Relaxed crystal structures

CaZnSiO4·H2O (Cc), relaxed in r2SCAN+rVV10:
{"group": "Cc", "cell": {"a": 5.091, "b": 15.774, "c": 5.403, "beta": 103.26}, "sites": [["Ca", "4a", 0, 0.0726, 0], ["Zn", "4a", 0.151, 0.2498, 0.3594], ["H", "4a", 0.2969, 0.0834, 0.5789], ["H", "4a", 0.4719, 0.013, 0.7533], ["Si", "4a", 0.1628, 0.3621, 0.8784], ["O", "4a", 0.2546, 0.4553, 0.805], ["O", "4a", 0.2813, 0.3405, 0.177], ["O", "4a", 0.292, 0.0424, 0.7162], ["O", "4a", 0.288, 0.2925, 0.7056], ["O", "4a", 0.3336, 0.1436, 0.3119]]}

Ca3Al2Si3O12 (Ia-3d), relaxed in r2SCAN+rVV10:
{"group": "Ia-3d", "cell": {"a": 11.816}, "sites": [["Ca", "24c", 0.125, 0, 0.25], ["Al", "16a", 0, 0, 0], ["Si", "24d", 0.375, 0, 0.25], ["O", "96h", 0.0382, 0.0455, 0.6511]]}

Ca4SiP4 (P-43n), relaxed in r2SCAN+rVV10:
{"group": "P-43n", "cell": {"a": 11.821}, "sites": [["Ca", "8e", 0.1457, 0.1457, 0.1457], ["Ca", "24i", 0.0957, 0.3548, 0.8662], ["Si", "2a", 0, 0, 0], ["Si", "6c", 0.25, 0.5, 0], ["P", "8e", 0.3903, 0.3903, 0.3903], ["P", "24i", 0.1078, 0.3539, 0.6181]]}

Ca4Al2Si2O11 (R-3c), relaxed in r2SCAN+rVV10:
{"group": "R-3c", "cell": {"a": 5.222, "c": 51.56}, "sites": [["Ca", "6a", 0, 0, 0.25], ["Ca", "6b", 0, 0, 0], ["Ca", "12c", 0, 0, 0.1199], ["Al", "12c", 0, 0, 0.0631], ["Si", "12c", 0, 0, 0.1934], ["O", "12c", 0, 0, 0.1627], ["O", "18e", 0.4549, 0, 0.25], ["O", "36f", 0.0021, 0.472, 0.3727]]}

Ca4Al2Si2O11 (C2/c), relaxed in r2SCAN+rVV10:
{"group": "C2/c", "cell": {"a": 9.061, "b": 5.225, "c": 18.187, "beta": 109.28}, "sites": [["Ca", "4a", 0, 0, 0], ["Ca", "4e", 0, 0.5566, 0.25], ["Ca", "8f", 0.2393, 0.5044, 0.1094], ["Al", "8f", 0.8741, 0.5036, 0.0611], ["Si", "8f", 0.1136, 0.0072, 0.1704], ["O", "4b", 0, 0.5, 0], ["O", "4c", 0.25, 0.25, 0], ["O", "4d", 0.25, 0.25, 0.5], ["O", "8f", 1.0029, 0.7649, 0.1276], ["O", "8f", 0.0077, 0.2612, 0.1362], ["O", "8f", 0.1718, 0.963, 0.2617], ["O", "8f", 0.2541, 1.0086, 0.1323]]}
